Relaxed crystal structures

Ba2Ga3Si (P-6m2), relaxed in r2SCAN:
{"group": "P-6m2", "cell": {"a": 4.326, "c": 10.305}, "sites": [["Ba", "2g", 0, 0, 0.2489], ["Ga", "1c", "1/3", "2/3", 0], ["Ga", "1d", "1/3", "2/3", 0.5], ["Ga", "1e", "2/3", "1/3", 0], ["Si", "1f", "2/3", "1/3", 0.5]]}

Ba3Ga5Si (P-6m2), relaxed in r2SCAN:
{"group": "P-6m2", "cell": {"a": 4.353, "c": 15.458}, "sites": [["Ba", "1a", 0, 0, 0], ["Ba", "2g", 0, 0, 0.333], ["Ga", "2h", "1/3", "2/3", 0.1675], ["Ga", "2i", "2/3", "1/3", 0.1682], ["Ga", "1d", "1/3", "2/3", 0.5], ["Si", "1f", "2/3", "1/3", 0.5]]}

Ba2ZnGa2Si (P-6m2), relaxed in r2SCAN:
{"group": "P-6m2", "cell": {"a": 4.385, "c": 10.008}, "sites": [["Ba", "2g", 0, 0, 0.2571], ["Ga", "1c", "1/3", "2/3", 0], ["Zn", "1d", "1/3", "2/3", 0.5], ["Ga", "1e", "2/3", "1/3", 0], ["Si", "1f", "2/3", "1/3", 0.5]]}

Ba3Zn2Ga3Si (P-6m2), relaxed in r2SCAN:
{"group": "P-6m2", "cell": {"a": 4.339, "c": 15.454}, "sites": [["Ba", "1a", 0, 0, 0], ["Ba", "2g", 0, 0, 0.3314], ["Ga", "2h", "1/3", "2/3", 0.1673], ["Zn", "2i", "2/3", "1/3", 0.1675], ["Ga", "1d", "1/3", "2/3", 0.5], ["Si", "1f", "2/3", "1/3", 0.5]]}

Ba6Zn5Ga5Si2 (P-6m2), relaxed in r2SCAN:
{"group": "P-6m2", "cell": {"a": 4.386, "c": 30.313}, "sites": [["Ba", "2g", 0, 0, 0.0856], ["Ba", "2g", 0, 0, 0.2542], ["Ba", "2g", 0, 0, 0.4152], ["Ga", "1c", "1/3", "2/3", 0], ["Ga", "1e", "2/3", "1/3", 0], ["Ga", "2h", "1/3", "2/3", 0.1695], ["Zn", "2i", "2/3", "1/3", 0.1695], ["Zn", "2h", "1/3", "2/3", 0.3347], ["Si", "2i", "2/3", "1/3", 0.3347], ["Ga", "1d", "1/3", "2/3", 0.5], ["Zn", "1f", "2/3", "1/3", 0.5]]}

Ba3Ga3Al2Si (P-6m2), relaxed in r2SCAN:
{"group": "P-6m2", "cell": {"a": 4.395, "c": 15.57}, "sites": [["Ba", "1a", 0, 0, 0], ["Ba", "2g", 0, 0, 0.3351], ["Ga", "2h", "1/3", "2/3", 0.1687], ["Al", "2i", "2/3", "1/3", 0.1689], ["Ga", "1d", "1/3", "2/3", 0.5], ["Si", "1f", "2/3", "1/3", 0.5]]}

KBa2Ga5Si (P-6m2), relaxed in r2SCAN:
{"group": "P-6m2", "cell": {"a": 4.327, "c": 15.661}, "sites": [["K", "1a", 0, 0, 0], ["Ba", "2g", 0, 0, 0.334], ["Ga", "2h", "1/3", "2/3", 0.1729], ["Ga", "2i", "2/3", "1/3", 0.1729], ["Ga", "1d", "1/3", "2/3", 0.5], ["Si", "1f", "2/3", "1/3", 0.5]]}
